Relaxed structures from a DFT study of the In vacancy at the perfect screw dislocation in InP (F-43m)

They can include metastable forms and reference structures, such as a clean host or a free molecule. Learned potentials proposed many of the starting structures, and made any amorphous part.

The defect in the dipole's cell (In287P288, charge -1), relaxed in r2SCAN:
575
Lattice="22.1075 -20.4519 2.0873 21.4886 20.4519 -2.0897 0 0 16.707" pbc="T T T"
In 31.321 10.639 -1.03
P 14.397 9.722 -0.792
P 28.899 9.835 -0.802
In 14.392 7.167 -0.697
P 26.498 6.43 -0.61
P 21.65 9.805 -0.571
In 16.803 10.595 -0.636
In 24.061 10.674 -0.619
P 16.799 13.151 -0.607
In 26.462 14.104 -0.648
P 19.254 6.376 -0.538
In 21.664 7.246 -0.522
P 24.05 13.234 -0.547
In 19.203 14.025 -0.515
In 19.288 3.823 -0.375
P 19.179 16.579 -0.357
In 21.577 17.462 -0.334
In 17.11 0.405 -0.036
In 24.217 0.445 -0.048
In 42.353 0.417 0.02
P 21.489 20.008 -0.035
P 14.776 -0.532 0.053
P 29.406 -0.247 0.12
In 6.019 0.498 0.104
P 26.79 -3.774 0.423
In 14.702 -3.074 0.415
P 5.915 3.037 0.414
In 37.364 3.735 0.426
In 29.17 -2.749 0.497
P 34.968 2.823 0.578
P 12.349 -4.047 0.738
In 8.324 3.85 0.679
In 12.285 -6.566 0.816
P 8.328 6.417 0.785
P 31.621 -7.203 0.866
In 32.534 7.205 0.892
P 10.747 9.781 1.022
P 32.544 9.775 1.021
In 30.153 3.781 1.085
In 10.745 7.216 1.135
P 9.837 -7.251 1.178
In 34.009 -6.321 1.215
P 30.129 6.374 1.214
In 13.167 10.603 1.247
P 33.955 -3.725 1.287
In 27.695 10.695 1.312
P 13.233 2.889 1.384
P 15.618 6.337 1.425
P 27.695 13.26 1.406
P 11.154 -0.614 1.524
In 18.028 7.203 1.533
In 25.287 7.274 1.481
P 18.019 9.761 1.467
P 25.28 9.836 1.458
In 20.428 10.632 1.518
In 15.569 14.014 1.459
P 4.943 -3.786 1.635
In 36.392 -2.992 1.623
In 7.341 -2.878 1.559
P 27.737 3.015 1.618
In 15.632 3.778 1.59
P 22.876 6.405 1.574
P 20.416 13.189 1.57
In 22.822 14.062 1.56
P 20.498 2.966 1.746
In 22.902 3.846 1.729
P 22.788 16.616 1.735
P 36.169 -0.443 1.903
In 27.775 0.443 1.879
In 13.464 0.381 2.009
P 18.211 -0.466 2.12
P 25.385 -0.411 2.095
In 20.608 0.421 2.07
In 38.627 0.387 2.06
In 2.377 0.455 2.076
P 7.238 -0.356 2.168
P 20.798 -17.486 2.396
In 23.198 -16.6 2.407
P 23.113 -3.833 2.402
In 18.287 -3.016 2.39
In 25.52 -2.948 2.449
P 15.886 -3.895 2.529
P 38.627 2.927 2.481
In 4.713 3.877 2.519
P 23.177 -14.044 2.562
In 18.316 -13.266 2.599
In 25.584 -13.173 2.644
In 20.731 -9.825 2.614
P 20.729 -7.266 2.561
In 23.137 -6.386 2.571
P 15.909 -14.145 2.699
P 18.323 -10.703 2.664
P 25.587 -10.613 2.673
P 28.002 -7.175 2.731
In 15.891 -6.452 2.665
P 30.434 -3.743 2.725
In 11.038 -3.022 2.698
In 27.995 -9.733 2.818
P 9.553 3.124 2.84
In 33.806 3.735 2.775
In 13.478 -9.868 2.878
P 13.486 -7.309 2.919
In 30.421 -6.314 2.916
P 33.766 6.314 2.929
In 9.485 0.588 3.088
In 31.326 10.658 3.141
P 35.271 -7.29 3.282
In 8.626 -6.335 3.311
P 31.33 3.111 3.303
P 11.983 6.347 3.275
In 28.917 7.249 3.314
In 11.99 3.775 3.397
P 14.379 9.764 3.381
P 28.91 9.821 3.367
P 8.662 -3.76 3.511
In 32.807 -3.075 3.512
In 14.394 7.2 3.478
In 16.795 10.61 3.537
In 26.458 14.095 3.524
P 19.244 6.357 3.64
P 26.499 6.43 3.566
P 21.645 9.794 3.605
In 24.055 10.665 3.557
P 16.783 13.17 3.56
P 24.048 13.224 3.628
P 37.664 -3.88 3.671
P 16.857 2.918 3.728
In 26.523 3.87 3.688
In 21.653 7.234 3.655
In 19.193 14.036 3.66
In 3.701 -2.952 3.77
In 40.065 -3.009 3.822
P 24.118 3.005 3.837
In 19.267 3.798 3.806
P 19.162 16.593 3.818
In 21.564 17.473 3.847
In 31.046 0.757 4.029
P 39.971 -0.459 4.079
In 16.904 0.381 4.145
In 42.369 0.419 4.146
P 21.455 20.02 4.145
P 3.533 -0.417 4.154
P 21.818 -0.442 4.174
P 28.87 -0.424 4.161
In 35.265 0.401 4.192
In 5.906 0.455 4.244
In 24.199 0.461 4.15
P 14.463 -0.488 4.255
P 24.42 -17.451 4.476
In 19.55 -16.655 4.503
P 19.5 -3.875 4.488
In 21.9 -2.989 4.468
In 19.517 -6.429 4.646
P 26.735 -3.792 4.605
In 14.635 -3.035 4.59
P 5.94 3.017 4.593
In 37.421 3.777 4.628
P 19.543 -14.095 4.672
P 26.798 -14.02 4.738
In 21.95 -13.215 4.655
P 21.95 -10.656 4.705
In 24.36 -9.782 4.748
P 17.113 -7.307 4.737
P 24.354 -7.224 4.682
In 29.156 -2.947 4.738
In 14.693 -13.298 4.82
In 17.11 -9.865 4.766
In 26.764 -6.348 4.787
P 32.982 -0.659 4.803
P 35.019 2.896 4.826
In 29.207 -13.169 4.928
P 14.706 -10.739 4.921
P 29.205 -10.614 4.923
P 12.194 -3.78 4.888
In 8.324 3.962 4.901
P 31.631 -7.25 5.048
In 12.228 -6.377 4.984
P 8.313 6.495 4.977
In 32.556 7.2 5.068
In 31.627 -9.807 5.159
P 10.749 9.787 5.206
P 32.544 9.769 5.186
In 10.752 7.226 5.312
P 9.83 -7.223 5.359
In 34.081 -6.567 5.398
P 30.125 6.434 5.408
P 34.142 -4.045 5.48
In 30.094 3.89 5.512
In 13.172 10.59 5.467
In 27.685 10.684 5.473
P 13.216 2.827 5.596
P 15.608 6.316 5.595
P 18.014 9.757 5.635
P 25.273 9.828 5.634
P 27.678 13.245 5.581
In 7.364 -2.925 5.71
In 18.019 7.195 5.708
In 25.282 7.268 5.659
In 20.424 10.632 5.691
P 20.416 13.192 5.739
In 15.58 13.992 5.659
In 22.825 14.068 5.732
P 4.95 -3.802 5.806
In 36.498 -3.071 5.796
P 27.701 3.027 5.814
In 15.618 3.749 5.777
P 22.873 6.403 5.751
P 20.501 2.965 5.92
In 22.904 3.848 5.911
P 22.8 16.626 5.902
In 9.462 0.549 6.041
P 18.203 -0.479 6.219
P 36.558 -0.53 6.155
In 20.59 0.417 6.215
In 27.732 0.493 6.242
P 7.12 -0.417 6.297
P 25.358 -0.41 6.289
In 38.894 0.401 6.25
In 2.362 0.455 6.285
In 13.364 0.344 6.443
In 18.27 -3.025 6.549
P 20.793 -17.488 6.562
In 23.193 -16.608 6.575
P 23.107 -3.833 6.591
P 23.176 -14.052 6.735
P 20.727 -7.263 6.746
P 15.872 -3.911 6.66
In 25.511 -2.949 6.656
P 38.679 2.927 6.662
In 4.708 3.875 6.67
In 18.326 -13.251 6.778
In 25.583 -13.179 6.821
P 18.324 -10.692 6.849
P 25.577 -10.623 6.849
In 20.733 -9.82 6.794
In 15.887 -6.466 6.823
In 23.135 -6.388 6.756
P 15.917 -14.117 6.891
P 27.983 -7.212 6.903
P 30.415 -3.824 6.907
In 13.475 -9.871 7.013
In 27.991 -9.769 6.992
P 13.474 -7.312 7.014
P 32.968 -0.656 7.045
P 9.542 2.984 6.97
In 33.725 3.766 7.016
In 30.404 -6.382 7.092
In 11.043 -3.13 7.13
P 33.762 6.337 7.123
In 31.322 10.636 7.32
P 11.968 6.338 7.449
In 8.604 -6.357 7.5
In 32.851 -3.175 7.475
P 31.329 2.942 7.537
In 11.94 3.772 7.549
In 28.891 7.291 7.516
P 28.895 9.843 7.541
P 35.276 -7.308 7.553
P 11.155 -0.613 7.614
P 14.396 9.719 7.564
P 8.612 -3.797 7.724
P 26.49 6.428 7.747
In 14.392 7.164 7.656
In 16.803 10.591 7.718
In 24.059 10.674 7.734
P 16.799 13.147 7.748
In 26.459 14.105 7.701
P 19.253 6.374 7.816
In 21.663 7.245 7.835
P 21.647 9.804 7.782
P 24.048 13.234 7.805
In 19.202 14.024 7.84
P 37.672 -3.907 7.904
In 3.714 -2.937 7.938
P 16.892 2.933 7.911
In 26.511 3.871 7.922
In 40.067 -3.023 8.022
P 24.106 3 8.023
In 19.291 3.821 7.986
P 19.181 16.578 8.002
In 21.578 17.463 8.022
In 35.176 0.345 8.146
P 39.998 -0.479 8.35
P 3.614 -0.397 8.331
P 28.918 -0.417 8.342
In 17.116 0.405 8.325
In 24.154 0.455 8.348
P 21.487 20.009 8.325
P 14.781 -0.532 8.41
P 21.763 -0.437 8.356
In 42.377 0.419 8.365
In 6.016 0.496 8.457
In 21.878 -2.984 8.647
In 31.274 0.534 8.615
P 24.412 -17.448 8.652
In 19.584 -16.634 8.685
P 19.474 -3.866 8.662
P 19.556 -14.082 8.847
In 21.962 -13.21 8.83
In 19.503 -6.423 8.824
P 26.745 -3.806 8.784
In 14.702 -3.075 8.77
P 5.913 3.036 8.768
In 37.405 3.747 8.79
P 26.8 -14.02 8.916
P 21.955 -10.654 8.881
In 17.099 -9.854 8.947
In 24.363 -9.782 8.928
P 17.095 -7.293 8.918
P 24.356 -7.227 8.861
In 29.157 -2.926 8.907
In 14.689 -13.268 9.009
In 26.768 -6.358 8.965
P 35.007 2.827 8.967
In 8.323 3.847 9.033
In 29.203 -13.149 9.139
P 14.683 -10.7 9.1
P 29.209 -10.596 9.115
P 12.349 -4.048 9.091
P 8.326 6.413 9.141
P 31.631 -7.232 9.234
In 12.284 -6.567 9.169
In 31.638 -9.795 9.346
In 32.552 7.221 9.266
P 10.746 9.772 9.385
P 32.55 9.787 9.374
P 9.837 -7.254 9.529
In 10.744 7.209 9.493
In 34.036 -6.401 9.596
In 30.135 3.933 9.639
P 30.117 6.476 9.576
In 13.17 10.584 9.614
P 34.015 -3.819 9.691
P 13.233 2.889 9.739
In 27.69 10.703 9.661
P 15.617 6.337 9.781
In 25.286 7.274 9.847
P 18.017 9.761 9.823
P 25.279 9.836 9.811
P 27.694 13.267 9.754
In 15.575 13.999 9.824
In 7.339 -2.878 9.912
P 11.155 -0.614 9.877
In 15.632 3.778 9.945
P 22.877 6.403 9.932
In 18.027 7.203 9.888
In 20.426 10.633 9.873
P 20.414 13.19 9.926
In 22.821 14.064 9.914
P 4.941 -3.786 9.987
In 36.444 -3.039 9.983
P 27.748 3.01 9.991
P 20.506 2.965 10.107
In 22.911 3.845 10.108
P 22.786 16.617 10.092
P 36.289 -0.494 10.309
In 13.465 0.381 10.364
In 38.711 0.387 10.426
In 2.376 0.455 10.433
In 27.734 0.453 10.419
P 18.22 -0.463 10.486
P 7.235 -0.356 10.522
P 25.353 -0.413 10.463
In 20.619 0.423 10.459
P 20.804 -17.485 10.748
In 23.203 -16.598 10.761
P 23.102 -3.834 10.757
In 18.289 -3.014 10.75
In 25.507 -2.951 10.826
P 38.647 2.925 10.844
P 23.178 -14.044 10.915
P 20.725 -7.266 10.915
In 23.132 -6.387 10.929
P 15.888 -3.892 10.884
In 4.713 3.877 10.874
In 18.323 -13.262 10.954
In 25.585 -13.174 10.998
P 18.323 -10.7 11.019
P 25.586 -10.615 11.028
In 20.731 -9.824 10.968
In 15.894 -6.448 11.021
P 15.914 -14.138 11.057
P 28 -7.18 11.086
P 30.463 -3.758 11.08
In 11.039 -3.021 11.051
In 13.484 -9.86 11.235
In 27.994 -9.737 11.174
P 9.552 3.123 11.194
In 33.783 3.762 11.181
P 13.489 -7.303 11.273
In 30.421 -6.325 11.274
P 33.784 6.34 11.296
In 9.483 0.587 11.441
In 31.315 0.595 11.54
In 31.33 10.671 11.498
P 11.983 6.345 11.633
P 35.279 -7.315 11.673
In 8.627 -6.333 11.661
P 31.351 3.14 11.712
In 28.904 7.296 11.706
P 14.38 9.76 11.749
P 28.906 9.857 11.722
In 11.988 3.774 11.751
In 14.394 7.197 11.837
P 8.663 -3.757 11.863
In 32.859 -3.03 11.857
P 26.503 6.426 11.924
In 16.795 10.608 11.897
In 24.056 10.667 11.912
P 16.784 13.166 11.929
In 26.46 14.094 11.878
P 19.245 6.359 11.994
In 21.654 7.236 12.012
P 21.646 9.795 11.959
P 24.049 13.226 11.98
In 19.192 14.035 12.019
P 37.674 -3.901 12.052
In 3.699 -2.952 12.125
P 16.857 2.92 12.082
In 26.555 3.861 12.091
In 40.068 -3.015 12.187
P 24.142 3 12.203
In 19.268 3.801 12.163
P 19.158 16.591 12.185
In 21.559 17.472 12.206
P 39.98 -0.468 12.471
P 3.53 -0.417 12.512
P 29.075 -0.33 12.491
In 16.905 0.383 12.505
In 35.291 0.393 12.544
In 42.372 0.418 12.515
P 21.452 20.019 12.514
P 14.464 -0.486 12.611
P 21.868 -0.429 12.552
In 5.903 0.455 12.599
In 24.273 0.458 12.583
P 24.42 -17.45 12.831
P 19.51 -3.866 12.845
In 21.912 -2.977 12.833
In 19.564 -16.648 12.86
In 14.638 -3.032 12.945
P 5.94 3.018 12.947
P 19.55 -14.089 13.026
In 21.956 -13.209 13.01
P 24.361 -7.214 13.034
In 19.525 -6.42 13.003
P 26.754 -3.772 12.952
In 29.164 -2.861 13.049
P 33.017 -0.65 12.975
In 37.408 3.777 12.987
P 26.798 -14.02 13.093
P 21.954 -10.65 13.058
In 17.119 -9.855 13.123
In 24.364 -9.772 13.103
P 17.121 -7.297 13.092
In 26.77 -6.326 13.139
In 14.707 -13.281 13.184
P 12.196 -3.775 13.241
P 35.024 2.891 13.196
In 29.206 -13.168 13.282
P 14.716 -10.724 13.277
P 29.204 -10.614 13.279
In 12.231 -6.37 13.339
In 8.323 3.964 13.255
P 8.313 6.497 13.331
P 31.623 -7.245 13.408
In 32.549 7.226 13.432
In 31.623 -9.8 13.516
P 32.55 9.794 13.541
P 10.747 9.794 13.561
P 9.832 -7.212 13.71
In 10.751 7.233 13.666
In 34.065 -6.546 13.768
P 30.127 6.46 13.757
In 13.167 10.603 13.827
In 27.687 10.689 13.842
P 34.116 -4.037 13.859
P 13.215 2.827 13.95
In 30.181 3.905 13.928
P 27.679 13.249 13.94
P 15.609 6.315 13.951
In 25.288 7.27 14.017
P 18.017 9.756 13.992
P 25.275 9.831 13.987
In 20.427 10.632 14.046
In 15.569 14.006 14.018
In 7.364 -2.924 14.063
In 15.616 3.749 14.131
P 22.876 6.405 14.104
In 18.02 7.195 14.062
P 20.42 13.191 14.095
In 22.828 14.067 14.086
P 4.951 -3.802 14.159
In 36.464 -3.068 14.153
P 27.769 3.023 14.179
P 20.504 2.967 14.272
In 22.91 3.848 14.263
P 22.803 16.624 14.257
In 9.461 0.55 14.395
P 36.516 -0.539 14.547
P 18.213 -0.475 14.573
P 7.12 -0.417 14.65
In 20.603 0.419 14.573
In 38.845 0.395 14.627
In 2.359 0.455 14.644
P 25.577 -0.357 14.668
In 28.078 0.496 14.72
In 13.358 0.345 14.796
P 20.796 -17.488 14.921
In 23.195 -16.605 14.932
P 23.143 -3.809 14.943
In 18.277 -3.019 14.905
P 15.879 -3.904 15.015
In 25.551 -2.9 15.012
P 38.671 2.927 15.019
In 4.708 3.877 15.024
P 23.178 -14.049 15.09
In 18.332 -13.245 15.134
In 20.742 -9.809 15.149
P 20.743 -7.25 15.1
In 23.153 -6.366 15.11
P 15.928 -14.113 15.248
In 25.584 -13.173 15.176
P 18.334 -10.684 15.204
P 25.58 -10.617 15.203
In 15.893 -6.459 15.178
P 30.391 -3.777 15.228
P 32.627 -0.437 15.171
In 27.992 -9.754 15.344
P 27.986 -7.2 15.251
P 9.541 2.986 15.323
In 13.482 -9.858 15.369
P 13.48 -7.3 15.368
In 30.393 -6.32 15.434
In 33.615 3.785 15.369
In 11.043 -3.128 15.483
P 33.772 6.359 15.47
In 32.799 -2.935 15.741
P 31.345 2.728 15.798
P 11.968 6.34 15.802
P 35.267 -7.295 15.916
In 8.605 -6.355 15.856
In 11.94 3.775 15.902
In 28.914 7.275 15.881
P 11.152 -0.612 15.968
P 8.613 -3.795 16.078
In 26.522 3.868 16.237
P 37.646 -3.895 16.269
In 3.717 -2.938 16.292
P 16.889 2.933 16.262
In 40.042 -3.022 16.381
In 34.893 0.313 16.396
P 24.114 2.998 16.368
P 39.97 -0.478 16.719
P 3.618 -0.398 16.686
P 21.806 -0.429 16.698
P 24.412 -17.447 17.008
In 19.575 -16.636 17.04
P 19.489 -3.859 17.015
In 21.895 -2.976 16.994
P 19.558 -14.082 17.203
In 21.962 -13.206 17.185
P 21.961 -10.649 17.235
P 24.373 -7.213 17.214
In 19.513 -6.416 17.176
P 26.802 -14.017 17.269
In 17.105 -9.846 17.3
In 24.369 -9.77 17.281
P 17.103 -7.286 17.271
In 26.785 -6.325 17.311
In 14.691 -13.258 17.36
In 29.205 -13.141 17.491
P 14.691 -10.69 17.452
P 29.212 -10.587 17.466
In 31.637 -9.769 17.694
